Relaxed structures from a DFT study of these cases:
- the reaction MoF5* + H2 → MoHF4* + HF on amorphous Si3N4 with 4.3 NH2 and 4.3 NH per nm², carrying the product of N-H* + MoF6 → N-MoF5* + HF
- H2 adsorbed on amorphous Si3N4 with 4.3 NH2 and 4.3 NH per nm², carrying the product of N-H* + MoF6 → N-MoF5* + HF

They can include metastable forms and reference structures, such as a clean host or a free molecule. Learned potentials proposed many of the starting structures, and made any amorphous part.

A slab (F5H29MoN46Si31), relaxed in r2SCAN+rVV10 with the first 39 atoms held:
112
Lattice="10.7284 0 0 0.5929 10.8538 0 0 0 25" pbc="T T F"
H 2.188 4.547 6
H 5.754 2.33 6.18
H 10.494 4.261 6.169
H 3.997 7.335 6.398
H 6.981 8.052 6.418
H 3.483 2.948 6.589
H 6.258 10.457 6.727
H 5.228 4.859 6.786
Si 1.007 4.577 6.898
H 1.956 8.568 7.009
H 10.335 1.802 7.179
N 3.734 6.919 7.282
Si 5.192 1.868 7.478
N 3.711 2.662 7.536
N 8.811 6.255 7.483
H 2.967 10.382 7.474
N 5.474 0.144 7.553
H 8.732 0.884 7.606
H 11.187 8.916 7.608
N 0.959 6.191 7.706
Si 7.428 7.49 7.714
N 8.138 0.096 7.828
Si 4.791 5.75 7.882
Si 2.231 7.385 7.867
N 10.335 8.554 8.019
N 1.193 3.546 8.275
Si 10.277 6.88 8.401
N 3.258 10.443 8.433
Si 10.619 2.415 8.501
N 6.178 6.616 8.522
Si 6.697 0.455 8.707
N 6.376 2.136 8.839
Si 2.889 3.427 8.774
Si 9.291 9.658 8.783
Si 8.696 4.95 8.914
N 7.897 8.588 8.904
N 9.094 3.269 8.985
N 3.942 4.813 9.137
N 2.371 7.853 9.543
Si 2.259 0.793 9.617
N 0.538 1.14 9.564
Si 3.488 9.264 9.631
Si 7.495 3.03 9.843
N 9.809 5.956 9.79
N 7.275 4.743 9.892
N 3.079 2.261 9.995
N 4.978 8.626 10.002
Si 6.637 8.916 10.042
Si 6.425 6.205 10.217
N 7.098 10.531 10.342
N 9.639 10.52 10.316
Si 3.929 5.1 10.82
N 3.426 10.561 10.806
Si 10.52 0.266 10.899
Si 1.957 7.087 11.1
N 7.039 7.589 11.098
N 5.01 6.29 11.24
N 2.291 5.348 11.251
N 7.785 2.466 11.465
Si 10.023 5.76 11.456
Si 8.416 10.335 11.513
Si 3.666 2.444 11.614
N 4.63 3.798 11.606
Si 4.694 7.946 11.623
N 0.961 9.676 11.602
N 11.108 7.054 11.781
N 10.524 4.129 11.865
N 3.025 7.995 12.145
N 4.74 1.267 12.237
N 10.477 1.358 12.268
Si 9.413 2.76 12.303
Si 1.461 4.225 12.311
Si 4.372 10.707 12.267
Si 10.626 8.59 12.438
N 8.947 8.859 12.377
H 5.055 4.044 12.495
N 8.719 6.026 12.521
Si 6.445 1.777 12.559
N 2.215 2.7 12.553
Si 7.898 7.508 12.56
N 5.257 9.279 12.589
Si 2.134 9.375 12.847
N 7.38 0.388 12.895
Si 1.262 1.404 13.24
H 8.556 5.305 13.217
N 2.935 10.841 13.308
H 5.74 9.114 13.467
H 1.094 6.002 13.739
H 7.88 10.689 13.735
N 6.19 2.836 13.865
N 8.991 3.231 13.914
N 1.594 5.117 13.888
N 0.845 8.837 13.876
N 6.994 7.617 14.03
H 6.839 3.545 14.16
H 6.294 6.906 14.218
F 4.268 5.597 14.257
H 8.464 2.54 14.437
H 5.325 2.821 14.381
H 9.842 3.405 14.446
H 0.942 8.235 14.68
N 0.761 1.879 14.807
H 7.544 7.758 14.867
F 3.387 3.361 15.055
H 10.756 1.312 15.213
Mo 2.806 5.099 15.341
H 9.705 6.241 15.283
H 1.5 1.994 15.488
F 2.158 6.819 15.65
H 10.088 6.386 15.905
F 1.682 4.359 16.616
F 3.974 5.541 16.743

A slab (F5H29MoN46Si31), relaxed in r2SCAN+rVV10 with the first 39 atoms held:
112
Lattice="10.7284 0 0 0.5929 10.8538 0 0 0 25" pbc="T T F"
H 2.188 4.547 6
H 5.754 2.33 6.18
H 10.494 4.261 6.169
H 3.997 7.335 6.398
H 6.981 8.052 6.418
H 3.483 2.948 6.589
H 6.258 10.457 6.727
H 5.228 4.859 6.786
Si 1.007 4.577 6.898
H 1.956 8.568 7.009
H 10.335 1.802 7.179
N 3.734 6.919 7.282
Si 5.192 1.868 7.478
N 3.711 2.662 7.536
N 8.811 6.255 7.483
H 2.967 10.382 7.474
N 5.474 0.144 7.553
H 8.732 0.884 7.606
H 11.187 8.916 7.608
N 0.959 6.191 7.706
Si 7.428 7.49 7.714
N 8.138 0.096 7.828
Si 4.791 5.75 7.882
Si 2.231 7.385 7.867
N 10.335 8.554 8.019
N 1.193 3.546 8.275
Si 10.277 6.88 8.401
N 3.258 10.443 8.433
Si 10.619 2.415 8.501
N 6.178 6.616 8.522
Si 6.697 0.455 8.707
N 6.376 2.136 8.839
Si 2.889 3.427 8.774
Si 9.291 9.658 8.783
Si 8.696 4.95 8.914
N 7.897 8.588 8.904
N 9.094 3.269 8.985
N 3.942 4.813 9.137
N 2.371 7.853 9.543
Si 2.259 0.793 9.617
N 0.538 1.141 9.564
Si 3.488 9.264 9.631
Si 7.495 3.03 9.843
N 9.809 5.957 9.79
N 7.275 4.743 9.892
N 3.079 2.261 9.995
N 4.978 8.626 10.002
Si 6.637 8.916 10.042
Si 6.425 6.205 10.217
N 7.098 10.531 10.341
N 9.639 10.52 10.316
Si 3.929 5.1 10.82
N 3.426 10.561 10.806
Si 10.52 0.266 10.899
Si 1.957 7.087 11.099
N 7.039 7.589 11.098
N 5.01 6.291 11.239
N 2.291 5.348 11.25
N 7.785 2.467 11.465
Si 10.023 5.76 11.457
Si 8.416 10.335 11.513
Si 3.666 2.444 11.614
N 4.631 3.798 11.606
Si 4.694 7.946 11.623
N 0.961 9.676 11.602
N 11.108 7.054 11.781
N 10.524 4.129 11.866
N 3.025 7.995 12.145
N 4.74 1.266 12.237
N 10.477 1.359 12.268
Si 9.413 2.76 12.304
Si 1.461 4.226 12.311
Si 4.372 10.707 12.267
Si 10.626 8.589 12.438
N 8.947 8.858 12.377
H 5.053 4.045 12.496
N 8.718 6.026 12.52
Si 6.445 1.777 12.559
N 2.215 2.7 12.553
Si 7.898 7.508 12.56
N 5.257 9.279 12.589
Si 2.134 9.375 12.848
N 7.38 0.388 12.895
Si 1.262 1.404 13.24
H 8.557 5.304 13.217
N 2.935 10.841 13.308
H 5.739 9.115 13.467
H 1.103 6.005 13.737
H 7.881 10.689 13.735
N 6.19 2.833 13.867
N 8.991 3.231 13.914
N 1.599 5.118 13.887
N 0.845 8.837 13.876
N 6.994 7.617 14.03
H 6.836 3.548 14.159
H 6.293 6.907 14.217
F 4.272 5.591 14.255
H 8.46 2.544 14.437
H 5.323 2.821 14.379
H 9.841 3.403 14.447
H 0.943 8.234 14.679
N 0.761 1.879 14.807
H 7.546 7.754 14.866
F 3.385 3.356 15.056
H 10.755 1.314 15.212
H 9.711 6.223 15.242
Mo 2.809 5.096 15.34
H 1.5 1.994 15.488
F 2.167 6.819 15.647
H 10.079 6.381 15.87
F 1.682 4.362 16.616
F 3.981 5.535 16.74

A slab (F5H27MoN46Si31), relaxed in r2SCAN+rVV10 with the first 39 atoms held:
110
Lattice="10.7284 0 0 0.5929 10.8538 0 0 0 25" pbc="T T F"
H 2.188 4.547 6
H 5.754 2.33 6.18
H 10.494 4.261 6.169
H 3.997 7.335 6.398
H 6.981 8.052 6.418
H 3.483 2.948 6.589
H 6.258 10.457 6.727
H 5.228 4.859 6.786
Si 1.007 4.577 6.898
H 1.956 8.568 7.009
H 10.335 1.802 7.179
N 3.734 6.919 7.282
Si 5.192 1.868 7.478
N 3.711 2.662 7.536
N 8.811 6.255 7.483
H 2.967 10.382 7.474
N 5.474 0.144 7.553
H 8.732 0.884 7.606
H 11.187 8.916 7.608
N 0.959 6.191 7.706
Si 7.428 7.49 7.714
N 8.138 0.096 7.828
Si 4.791 5.75 7.882
Si 2.231 7.385 7.867
N 10.335 8.554 8.019
N 1.193 3.546 8.275
Si 10.277 6.88 8.401
N 3.258 10.443 8.433
Si 10.619 2.415 8.501
N 6.178 6.616 8.522
Si 6.697 0.455 8.707
N 6.376 2.136 8.839
Si 2.889 3.427 8.774
Si 9.291 9.658 8.783
Si 8.696 4.95 8.914
N 7.897 8.588 8.904
N 9.094 3.269 8.985
N 3.942 4.813 9.137
N 2.371 7.853 9.543
Si 2.26 0.793 9.617
N 0.539 1.14 9.563
Si 3.488 9.263 9.631
Si 7.495 3.03 9.843
N 9.808 5.957 9.79
N 7.275 4.743 9.892
N 3.079 2.261 9.995
N 4.978 8.625 10.002
Si 6.638 8.916 10.043
Si 6.425 6.204 10.217
N 7.098 10.531 10.342
N 9.639 10.52 10.316
Si 3.929 5.1 10.82
N 3.427 10.561 10.806
Si 10.52 0.266 10.898
Si 1.957 7.087 11.099
N 7.04 7.588 11.098
N 5.01 6.29 11.24
N 2.291 5.348 11.252
N 7.785 2.466 11.465
Si 10.022 5.76 11.457
Si 8.417 10.336 11.513
Si 3.666 2.444 11.615
N 4.63 3.798 11.606
Si 4.694 7.946 11.623
N 0.961 9.676 11.6
N 11.109 7.054 11.78
N 10.523 4.128 11.863
N 3.025 7.995 12.145
N 4.74 1.267 12.238
N 10.477 1.358 12.267
Si 9.412 2.759 12.303
Si 1.459 4.225 12.31
Si 4.373 10.707 12.267
Si 10.626 8.59 12.436
N 8.948 8.86 12.376
H 5.057 4.043 12.494
N 8.72 6.027 12.523
Si 6.445 1.778 12.559
N 2.214 2.7 12.553
Si 7.899 7.509 12.561
N 5.257 9.279 12.589
Si 2.134 9.375 12.846
N 7.38 0.389 12.896
Si 1.262 1.403 13.239
H 8.575 5.318 13.236
N 2.935 10.841 13.307
H 5.743 9.115 13.465
H 1.087 6.002 13.735
H 7.878 10.689 13.735
N 6.191 2.84 13.862
N 8.994 3.225 13.916
N 1.582 5.116 13.89
N 0.845 8.837 13.875
N 6.995 7.62 14.03
H 6.845 3.545 14.158
H 6.293 6.911 14.217
F 4.244 5.62 14.269
H 8.466 2.532 14.435
H 5.328 2.826 14.381
H 9.846 3.392 14.446
H 0.945 8.237 14.68
N 0.763 1.877 14.807
H 7.545 7.758 14.867
F 3.394 3.369 15.047
H 10.762 1.307 15.216
Mo 2.788 5.097 15.347
H 1.503 1.997 15.486
F 2.098 6.799 15.672
F 1.684 4.318 16.616
F 3.948 5.563 16.747

A slab (F5H27MoN46Si31), relaxed in r2SCAN+rVV10 with the first 39 atoms held:
110
Lattice="10.7284 0 0 0.5929 10.8538 0 0 0 25" pbc="T T F"
H 2.188 4.547 6
H 5.754 2.33 6.18
H 10.494 4.261 6.169
H 3.997 7.335 6.398
H 6.981 8.052 6.418
H 3.483 2.948 6.589
H 6.258 10.457 6.727
H 5.228 4.859 6.786
Si 1.007 4.577 6.898
H 1.956 8.568 7.009
H 10.335 1.802 7.179
N 3.734 6.919 7.282
Si 5.192 1.868 7.478
N 3.711 2.662 7.536
N 8.811 6.255 7.483
H 2.967 10.382 7.474
N 5.474 0.144 7.553
H 8.732 0.884 7.606
H 11.187 8.916 7.608
N 0.959 6.191 7.706
Si 7.428 7.49 7.714
N 8.138 0.096 7.828
Si 4.791 5.75 7.882
Si 2.231 7.385 7.867
N 10.335 8.554 8.019
N 1.193 3.546 8.275
Si 10.277 6.88 8.401
N 3.258 10.443 8.433
Si 10.619 2.415 8.501
N 6.178 6.616 8.522
Si 6.697 0.455 8.707
N 6.376 2.136 8.839
Si 2.889 3.427 8.774
Si 9.291 9.658 8.783
Si 8.696 4.95 8.914
N 7.897 8.588 8.904
N 9.094 3.269 8.985
N 3.942 4.813 9.137
N 2.371 7.853 9.543
Si 2.259 0.792 9.615
N 0.539 1.139 9.561
Si 3.488 9.262 9.631
Si 7.494 3.032 9.842
N 9.808 5.955 9.789
N 7.275 4.743 9.891
N 3.078 2.258 9.991
N 4.981 8.629 10.002
Si 6.64 8.917 10.043
Si 6.428 6.206 10.216
N 7.101 10.532 10.343
N 9.641 10.523 10.317
Si 3.937 5.098 10.821
N 3.429 10.561 10.805
Si 10.524 0.267 10.898
Si 1.961 7.086 11.109
N 7.046 7.589 11.098
N 5.015 6.292 11.237
N 2.311 5.352 11.289
N 7.784 2.472 11.468
Si 10.028 5.759 11.456
Si 8.42 10.337 11.514
Si 3.677 2.446 11.604
N 4.661 3.785 11.573
Si 4.697 7.948 11.621
N 0.963 9.681 11.604
N 11.106 7.059 11.761
N 10.522 4.127 11.863
N 3.03 8.003 12.143
N 4.743 1.266 12.235
N 10.49 1.362 12.265
Si 9.417 2.759 12.297
Si 1.457 4.24 12.323
Si 4.375 10.707 12.265
Si 10.632 8.584 12.433
N 8.952 8.864 12.38
H 5.086 4.02 12.465
N 8.72 6.024 12.52
Si 6.445 1.78 12.557
N 2.231 2.711 12.551
Si 7.907 7.511 12.558
N 5.262 9.281 12.588
Si 2.134 9.375 12.848
N 7.382 0.393 12.897
Si 1.278 1.412 13.228
H 8.589 5.325 13.244
N 2.937 10.843 13.307
H 5.736 9.113 13.47
H 7.879 10.691 13.734
N 6.173 2.849 13.858
N 9.006 3.178 13.93
F 4.002 5.524 13.883
N 0.848 8.83 13.876
N 1.508 4.932 13.992
N 7.014 7.625 14.036
H 6.827 3.54 14.183
H 6.365 6.881 14.266
H 8.403 2.5 14.385
H 5.326 2.797 14.404
H 0.576 4.924 14.413
H 9.869 3.166 14.475
H 0.976 8.166 14.625
N 0.799 1.903 14.811
H 7.564 7.839 14.858
H 0.172 1.252 15.271
F 3.369 3.433 15.343
Mo 2.851 5.242 15.306
H 1.587 2.076 15.424
F 2.554 7.061 15.559
F 4.354 5.462 16.425
F 1.638 4.915 16.651

A slab (F4H28MoN46Si31), relaxed in r2SCAN+rVV10 with the first 39 atoms held:
110
Lattice="10.7284 0 0 0.5929 10.8538 0 0 0 25" pbc="T T F"
H 2.188 4.547 6
H 5.754 2.33 6.18
H 10.494 4.261 6.169
H 3.997 7.335 6.398
H 6.981 8.052 6.418
H 3.483 2.948 6.589
H 6.258 10.457 6.727
H 5.228 4.859 6.786
Si 1.007 4.577 6.898
H 1.956 8.568 7.009
H 10.335 1.802 7.179
N 3.734 6.919 7.282
Si 5.192 1.868 7.478
N 3.711 2.662 7.536
N 8.811 6.255 7.483
H 2.967 10.382 7.474
N 5.474 0.144 7.553
H 8.732 0.884 7.606
H 11.187 8.916 7.608
N 0.959 6.191 7.706
Si 7.428 7.49 7.714
N 8.138 0.096 7.828
Si 4.791 5.75 7.882
Si 2.231 7.385 7.867
N 10.335 8.554 8.019
N 1.193 3.546 8.275
Si 10.277 6.88 8.401
N 3.258 10.443 8.433
Si 10.619 2.415 8.501
N 6.178 6.616 8.522
Si 6.697 0.455 8.707
N 6.376 2.136 8.839
Si 2.889 3.427 8.774
Si 9.291 9.658 8.783
Si 8.696 4.95 8.914
N 7.897 8.588 8.904
N 9.094 3.269 8.985
N 3.942 4.813 9.137
N 2.371 7.853 9.543
Si 2.26 0.794 9.616
N 0.539 1.136 9.559
Si 3.485 9.263 9.632
Si 7.496 3.03 9.841
N 9.802 5.96 9.784
N 7.278 4.743 9.898
N 3.076 2.261 9.996
N 4.979 8.629 10.001
Si 6.638 8.918 10.042
Si 6.423 6.204 10.215
N 7.103 10.532 10.344
N 9.646 10.516 10.318
Si 3.928 5.094 10.823
N 3.424 10.561 10.809
Si 10.528 0.264 10.901
Si 1.959 7.078 11.101
N 7.036 7.59 11.1
N 5.01 6.288 11.238
N 2.295 5.344 11.264
Si 10.023 5.761 11.446
N 7.791 2.464 11.463
Si 8.424 10.334 11.513
Si 3.658 2.446 11.619
N 4.638 3.789 11.599
Si 4.697 7.945 11.618
N 0.964 9.678 11.617
N 10.508 4.126 11.828
N 11.102 7.058 11.755
N 3.03 7.99 12.146
N 4.737 1.269 12.246
N 10.49 1.364 12.262
Si 9.435 2.756 12.278
Si 1.444 4.235 12.325
Si 4.373 10.705 12.268
Si 10.631 8.58 12.438
N 8.952 8.86 12.381
H 5.068 4.024 12.49
N 8.742 6.045 12.539
Si 6.451 1.773 12.554
N 2.206 2.701 12.565
Si 7.9 7.517 12.559
N 5.259 9.278 12.586
N 7.39 0.389 12.897
Si 2.136 9.362 12.857
H 8.459 5.294 13.155
Si 1.264 1.378 13.265
N 2.943 10.827 13.322
H 5.747 9.117 13.462
H 7.9 10.69 13.738
N 6.2 2.869 13.839
N 9.056 3.185 13.922
N 1.442 5.026 13.919
H 0.81 5.83 13.926
N 0.856 8.799 13.877
N 6.989 7.618 14.028
F 4.105 5.51 14.088
H 6.981 3.368 14.24
H 6.28 6.914 14.205
H 9.756 3.778 14.349
H 8.842 2.412 14.541
H 5.437 2.708 14.477
H 2.86 3.739 14.58
H 0.928 8.196 14.683
N 0.845 1.59 14.902
H 7.541 7.735 14.868
H 0.357 2.392 15.259
Mo 2.754 5.229 15.337
H 1.515 1.246 15.571
F 1.42 6.426 15.901
F 3.972 6.166 16.439
F 2.49 4.025 16.698

A slab (F4H28MoN46Si31), relaxed in r2SCAN+rVV10 with the first 39 atoms held:
110
Lattice="10.7284 0 0 0.5929 10.8538 0 0 0 25" pbc="T T F"
H 2.188 4.547 6
H 5.754 2.33 6.18
H 10.494 4.26 6.169
H 3.997 7.335 6.398
H 6.981 8.052 6.418
H 3.483 2.948 6.589
H 6.258 10.457 6.727
H 5.228 4.858 6.786
Si 1.007 4.578 6.898
H 1.956 8.568 7.009
H 10.335 1.802 7.178
N 3.734 6.919 7.282
Si 5.192 1.868 7.478
N 3.711 2.662 7.536
N 8.811 6.255 7.483
H 2.967 10.382 7.474
N 5.474 0.144 7.553
H 8.732 0.884 7.606
H 11.187 8.916 7.608
N 0.959 6.191 7.706
Si 7.428 7.49 7.714
N 8.138 0.096 7.828
Si 4.791 5.75 7.882
Si 2.231 7.385 7.867
N 10.335 8.554 8.019
N 1.193 3.546 8.275
Si 10.277 6.88 8.401
N 3.258 10.443 8.433
Si 10.619 2.415 8.501
N 6.178 6.616 8.522
Si 6.696 0.455 8.708
N 6.376 2.136 8.839
Si 2.89 3.427 8.774
Si 9.291 9.658 8.783
Si 8.696 4.95 8.914
N 7.897 8.588 8.904
N 9.094 3.269 8.985
N 3.942 4.813 9.137
N 2.371 7.853 9.543
Si 2.261 0.792 9.615
N 0.541 1.141 9.562
Si 3.489 9.261 9.63
Si 7.495 3.03 9.842
N 9.804 5.957 9.788
N 7.275 4.743 9.894
N 3.078 2.26 9.993
N 4.98 8.623 10.001
Si 6.639 8.917 10.043
Si 6.427 6.205 10.219
N 7.101 10.532 10.342
N 9.643 10.529 10.314
Si 3.932 5.098 10.818
N 3.432 10.56 10.805
Si 10.526 0.268 10.897
Si 1.961 7.082 11.105
N 7.037 7.591 11.105
N 2.305 5.347 11.275
N 5.013 6.286 11.25
N 7.784 2.466 11.466
Si 10.023 5.763 11.454
Si 8.422 10.34 11.511
Si 3.67 2.446 11.608
N 4.652 3.788 11.576
Si 4.7 7.947 11.623
N 0.968 9.681 11.599
N 11.107 7.059 11.756
N 10.513 4.126 11.853
N 3.031 7.992 12.149
N 4.74 1.268 12.24
N 10.489 1.362 12.268
Si 9.415 2.758 12.297
Si 1.444 4.245 12.32
Si 4.374 10.707 12.267
H 5.131 4.007 12.445
Si 10.636 8.585 12.425
N 8.958 8.866 12.366
N 8.724 6.034 12.528
Si 6.445 1.777 12.557
N 2.228 2.717 12.56
Si 7.909 7.521 12.562
N 5.257 9.281 12.591
Si 2.136 9.374 12.847
N 7.38 0.389 12.898
Si 1.276 1.413 13.233
H 8.571 5.322 13.236
N 2.935 10.844 13.307
H 5.764 9.122 13.457
H 3.413 4.584 13.719
H 7.871 10.681 13.731
N 6.182 2.866 13.84
N 9.005 3.193 13.925
N 1.459 5.001 13.948
N 0.847 8.829 13.872
N 7.034 7.668 14.043
H 6.851 3.551 14.152
H 6.344 6.965 14.286
H 8.433 2.503 14.401
H 5.35 2.823 14.409
H 0.563 5.231 14.384
H 9.873 3.235 14.462
H 0.978 8.162 14.619
N 0.8 1.905 14.812
F 4.645 5.858 14.906
H 7.607 7.858 14.855
Mo 2.887 5.206 15.162
H 0.168 1.264 15.279
H 1.571 2.103 15.439
F 2.508 6.994 15.534
F 3.74 3.604 15.659
F 1.689 4.674 16.501
